Relaxed structures: Fm-3m Cu(111) on Cccm SrGa2Te4(010)

14 cells of Cu(111) on 1 of SrGa2Te4(010), with [2-31] along [100]; the film is strained by +1.3% and +0.7% in the plane and −0.6% along its normal. The learned potential PET-MAD placed the film on the substrate, for up to three pairs of terminations. DFT then relaxed up to 6 Å on each side of the interface, with the rest of the substrate held and the rest of the film rigid, and the same atoms of each slab alone.

The interface (Cu84Ga16Sr8Te32), relaxed in r2SCAN+rVV10:
140
Lattice="6.7235 0 0 0 11.715 0 0 0 48" pbc="T T F"
Sr 0.004 8.78 6.861
Te 1.479 5.846 6.996
Te 5.245 11.707 6.996
Ga 3.486 0.093 8.967
Te 1.787 2.076 8.987
Te 4.939 3.77 8.978
Ga 3.24 5.758 8.966
Ga 0.092 0.115 9.158
Ga 6.631 5.733 9.158
Te 4.923 7.804 9.196
Te 1.805 9.762 9.195
Te 5.052 0.011 11.103
Te 1.675 5.843 11.1
Sr 3.362 2.929 11.984
Sr 3.362 8.786 11.984
Te 1.757 0 12.875
Te 4.967 5.857 12.875
Ga 6.716 0 14.816
Ga 0.008 5.857 14.816
Te 5.043 2.04 14.904
Te 1.681 3.817 14.904
Te 1.681 7.897 14.904
Te 5.043 9.675 14.904
Ga 3.37 0 14.993
Ga 3.354 5.857 14.993
Te 1.605 0 16.933
Te 5.118 5.857 16.933
Sr 0 2.929 17.824
Sr 0 8.786 17.824
Te 5.118 0 18.715
Te 1.605 5.857 18.715
Ga 3.354 0 20.655
Te 1.681 2.04 20.744
Te 5.043 3.817 20.744
Ga 3.37 5.857 20.655
Te 5.043 7.897 20.744
Te 1.681 9.675 20.744
Ga 0.008 0 20.833
Ga 6.716 5.857 20.833
Te 4.967 0 22.773
Te 1.757 5.857 22.773
Sr 3.362 2.929 23.664
Sr 3.362 8.786 23.664
Te 5.034 5.922 24.605
Te 1.679 11.651 24.606
Te 4.893 1.897 26.398
Te 1.812 3.96 26.377
Ga 0.119 6.019 26.5
Ga 6.588 11.554 26.496
Ga 3.419 6.016 26.706
Ga 3.288 11.55 26.711
Te 1.751 8.007 26.813
Te 4.961 9.563 26.807
Sr 0.011 2.925 28.68
Te 5.183 5.896 28.712
Te 1.522 11.656 28.715
Cu 3.916 0.434 31.041
Cu 1.507 1.303 31.038
Cu 2.932 5.439 31.037
Cu 0.548 6.27 31.028
Cu 4.851 7.159 30.986
Cu 2.45 7.944 31.014
Cu 0.057 8.795 31.033
Cu 4.385 9.642 31.012
Cu 1.99 10.432 30.993
Cu 6.286 11.314 31.026
Cu 3.428 2.946 31.068
Cu 5.348 4.574 31.054
Cu 5.788 2.071 31.232
Cu 1.059 3.796 31.22
Cu 1.981 6.568 33.048
Cu 6.3 7.403 33.044
Cu 3.907 8.24 33.028
Cu 1.505 9.082 33.037
Cu 5.828 9.907 33.045
Cu 3.41 10.746 33.044
Cu 5.344 0.66 33.12
Cu 2.959 1.543 33.072
Cu 0.574 2.358 33.137
Cu 4.873 3.254 33.124
Cu 2.511 4.076 33.125
Cu 0.048 4.919 33.113
Cu 4.393 5.757 33.061
Cu 1.031 11.582 33.055
Cu 2.487 0.157 35.103
Cu 0.087 0.981 35.123
Cu 4.412 1.833 35.106
Cu 2.025 2.674 35.121
Cu 6.342 3.508 35.124
Cu 3.941 4.366 35.13
Cu 1.526 5.193 35.108
Cu 5.842 6.037 35.118
Cu 3.437 6.867 35.094
Cu 1.039 7.698 35.083
Cu 5.361 8.53 35.088
Cu 2.961 9.359 35.086
Cu 0.561 10.196 35.094
Cu 4.876 11.015 35.107
Cu 3.938 0.452 37.143
Cu 1.536 1.289 37.143
Cu 5.859 2.126 37.143
Cu 3.457 2.962 37.143
Cu 1.056 3.799 37.143
Cu 5.378 4.636 37.143
Cu 2.977 5.473 37.143
Cu 0.576 6.31 37.143
Cu 4.898 7.146 37.143
Cu 2.497 7.983 37.143
Cu 0.096 8.82 37.143
Cu 4.418 9.657 37.143
Cu 2.017 10.493 37.143
Cu 6.339 11.33 37.143
Cu 5.378 0.728 39.163
Cu 2.977 1.564 39.163
Cu 0.576 2.401 39.163
Cu 4.898 3.238 39.163
Cu 2.497 4.075 39.163
Cu 0.095 4.912 39.163
Cu 4.418 5.748 39.163
Cu 2.016 6.585 39.163
Cu 6.339 7.422 39.163
Cu 3.937 8.259 39.163
Cu 1.536 9.095 39.163
Cu 5.858 9.932 39.163
Cu 3.457 10.769 39.163
Cu 1.056 11.606 39.163
Cu 2.501 0.173 41.175
Cu 0.1 1.01 41.175
Cu 4.422 1.847 41.175
Cu 2.021 2.683 41.175
Cu 6.343 3.52 41.175
Cu 3.942 4.357 41.175
Cu 1.541 5.194 41.175
Cu 5.863 6.031 41.175
Cu 3.462 6.867 41.175
Cu 1.06 7.704 41.175
Cu 5.383 8.541 41.175
Cu 2.981 9.378 41.175
Cu 0.58 10.214 41.175
Cu 4.902 11.051 41.175

The strained slab of Fm-3m Cu(111) alone (Cu84), relaxed in r2SCAN+rVV10:
84
Lattice="6.7235 0 0 0 11.715 0 0 0 24" pbc="T T F"
Cu 3.907 0.43 6.959
Cu 1.505 1.267 6.959
Cu 5.828 2.104 6.959
Cu 3.426 2.941 6.959
Cu 1.024 3.777 6.959
Cu 5.347 4.614 6.959
Cu 2.946 5.451 6.959
Cu 0.544 6.288 6.959
Cu 4.867 7.125 6.958
Cu 2.465 7.961 6.959
Cu 0.064 8.798 6.959
Cu 4.387 9.635 6.959
Cu 1.986 10.471 6.958
Cu 6.308 11.309 6.959
Cu 5.353 0.713 8.972
Cu 2.953 1.551 8.97
Cu 0.551 2.386 8.972
Cu 4.874 3.224 8.971
Cu 2.472 4.06 8.972
Cu 0.07 4.896 8.971
Cu 4.392 5.735 8.971
Cu 1.99 6.57 8.971
Cu 6.313 7.407 8.971
Cu 3.911 8.245 8.971
Cu 1.51 9.081 8.971
Cu 5.833 9.918 8.972
Cu 3.432 10.755 8.971
Cu 1.031 11.592 8.971
Cu 2.478 0.162 10.99
Cu 0.077 0.997 10.991
Cu 4.399 1.835 10.991
Cu 1.999 2.671 10.991
Cu 6.321 3.507 10.991
Cu 3.92 4.345 10.991
Cu 1.517 5.181 10.991
Cu 5.839 6.018 10.991
Cu 3.437 6.855 10.991
Cu 1.036 7.691 10.991
Cu 5.359 8.528 10.991
Cu 2.957 9.365 10.991
Cu 0.556 10.202 10.991
Cu 4.878 11.038 10.991
Cu 3.925 0.444 13.01
Cu 1.524 1.281 13.01
Cu 5.846 2.118 13.01
Cu 3.445 2.955 13.01
Cu 1.044 3.791 13.01
Cu 5.366 4.628 13.01
Cu 2.965 5.465 13.01
Cu 0.563 6.302 13.01
Cu 4.886 7.139 13.01
Cu 2.484 7.975 13.01
Cu 0.083 8.812 13.01
Cu 4.405 9.649 13.01
Cu 2.004 10.486 13.01
Cu 6.326 11.322 13.01
Cu 5.366 0.72 15.03
Cu 2.964 1.557 15.03
Cu 0.563 2.393 15.03
Cu 4.885 3.23 15.03
Cu 2.484 4.067 15.03
Cu 0.083 4.904 15.03
Cu 4.405 5.74 15.03
Cu 2.004 6.577 15.03
Cu 6.326 7.414 15.03
Cu 3.925 8.251 15.03
Cu 1.524 9.088 15.03
Cu 5.846 9.924 15.03
Cu 3.445 10.761 15.03
Cu 1.043 11.598 15.03
Cu 2.489 0.165 17.042
Cu 0.087 1.002 17.042
Cu 4.41 1.839 17.042
Cu 2.008 2.676 17.042
Cu 6.331 3.513 17.042
Cu 3.929 4.349 17.042
Cu 1.528 5.186 17.042
Cu 5.85 6.023 17.042
Cu 3.449 6.86 17.042
Cu 1.048 7.696 17.042
Cu 5.37 8.533 17.042
Cu 2.969 9.37 17.042
Cu 0.568 10.207 17.042
Cu 4.89 11.043 17.042
